Relaxed surfaces of Co2AlB2 (Cmmm)

Miller indices refer to the conventional cell with roughly a = 3.0 Å, b = 11.3 Å, c = 2.7 Å. A slab's termination, or an adsorbate's site, needn't be the most stable one. Unless it was free, the lattice is the bulk crystal's, which may come from another functional.

A (111) slab (8 Al, 16 B and 16 Co atoms), relaxed in RPBE with the first 20 atoms held:
40
Lattice="6.4894 0 0 2.864 7.1907 0 0 0 20.7589" pbc="T T F"
B 3.063 0.078 8.983
B 7.739 3.674 8.983
Co 2.775 2.187 9.105
Co 7.451 5.783 9.105
Al 5.147 1.128 9.393
Al 3.334 4.723 9.393
Co 1.029 0.068 9.681
Co 5.706 3.664 9.681
B 7.231 2.178 9.803
B 5.418 5.773 9.803
B 1.938 1.541 10.956
B 6.615 5.137 10.956
Co 3.463 0.055 11.078
Co 1.65 3.65 11.078
Al 4.022 2.591 11.366
Al 8.699 6.186 11.366
Co 6.394 1.531 11.654
Co 4.581 5.127 11.654
B 1.429 0.045 11.776
B 6.106 3.64 11.776
B 2.522 2.157 7
B 7.199 5.752 7
Co 3.935 0.556 7.306
Al 4.544 3.106 7.335
Co 2.122 4.151 7.306
Al 2.731 6.702 7.335
B 1.906 0.624 7.564
B 6.583 4.219 7.564
Co 6.953 2.143 7.794
Co 5.14 5.739 7.794
Co 2.216 1.576 12.965
Co 6.893 5.171 12.965
B 7.262 3.095 13.194
B 5.45 6.69 13.194
Al 4.625 0.613 13.424
Al 2.812 4.208 13.424
Co 5.234 3.163 13.453
Co 3.421 6.758 13.453
B 6.647 1.562 13.759
B 4.834 5.157 13.759

A (111) slab with N added as an adsorbate (8 Al, 16 B, 16 Co and 1 N atoms), relaxed in RPBE with the first 20 atoms held:
41
Lattice="6.4894 0 0 2.864 7.1907 0 0 0 20.7589" pbc="T T F"
B 2.522 2.157 5.75
B 7.198 5.753 5.75
Co 3.935 0.557 6.055
Al 4.544 3.106 6.085
Co 2.122 4.152 6.055
Al 2.731 6.702 6.085
B 1.906 0.625 6.314
B 6.583 4.22 6.314
Co 6.954 2.144 6.544
Co 5.141 5.739 6.544
B 3.063 0.078 7.733
B 7.739 3.674 7.733
Co 2.775 2.187 7.855
Co 7.451 5.783 7.855
Al 5.147 1.128 8.143
Al 3.334 4.723 8.143
Co 1.029 0.068 8.431
Co 5.706 3.664 8.431
B 7.231 2.178 8.553
B 5.418 5.773 8.553
B 1.964 1.525 9.68
B 6.632 5.132 9.69
Co 3.439 0.004 9.877
Co 1.571 3.587 9.85
Al 3.987 2.63 10.113
Al 8.657 6.22 10.137
Co 4.572 5.187 10.32
Co 6.421 1.532 10.357
B 6.077 3.634 10.511
B 1.427 0.063 10.558
Co 2.272 1.63 11.667
Co 6.851 5.177 11.694
B 7.244 3.092 11.911
B 5.434 6.722 11.96
Al 2.784 4.191 12.147
Co 5.172 3.211 12.158
Co 3.413 6.598 12.223
Al 4.51 0.6 12.268
B 4.845 5.155 12.461
B 6.695 1.703 12.707
N 6.064 0.653 13.362

A (111) slab (8 Al, 16 B and 16 Co atoms), relaxed in RPBE with the first 20 atoms held:
40
Lattice="6.4894 0 0 2.864 7.1907 0 0 0 20.7589" pbc="T T F"
B 2.522 2.157 5.75
B 7.198 5.753 5.75
Co 3.935 0.557 6.055
Al 4.544 3.106 6.085
Co 2.122 4.152 6.055
Al 2.731 6.702 6.085
B 1.906 0.625 6.314
B 6.583 4.22 6.314
Co 6.954 2.144 6.544
Co 5.141 5.739 6.544
B 3.063 0.078 7.733
B 7.739 3.674 7.733
Co 2.775 2.187 7.855
Co 7.451 5.783 7.855
Al 5.147 1.128 8.143
Al 3.334 4.723 8.143
Co 1.029 0.068 8.431
Co 5.706 3.664 8.431
B 7.231 2.178 8.553
B 5.418 5.773 8.553
B 1.95 1.544 9.697
B 6.626 5.14 9.698
Co 3.392 0.01 9.866
Co 1.578 3.606 9.866
Al 3.967 2.629 10.131
Al 8.644 6.225 10.131
Co 6.387 1.542 10.332
Co 4.574 5.138 10.332
B 1.402 0.053 10.52
B 6.078 3.648 10.52
Co 2.185 1.588 11.717
Co 6.86 5.182 11.717
B 7.231 3.105 11.941
B 5.419 6.7 11.94
Al 4.594 0.635 12.169
Co 5.203 3.171 12.188
Al 2.781 4.23 12.169
Co 3.391 6.767 12.188
B 6.618 1.569 12.482
B 4.804 5.165 12.483
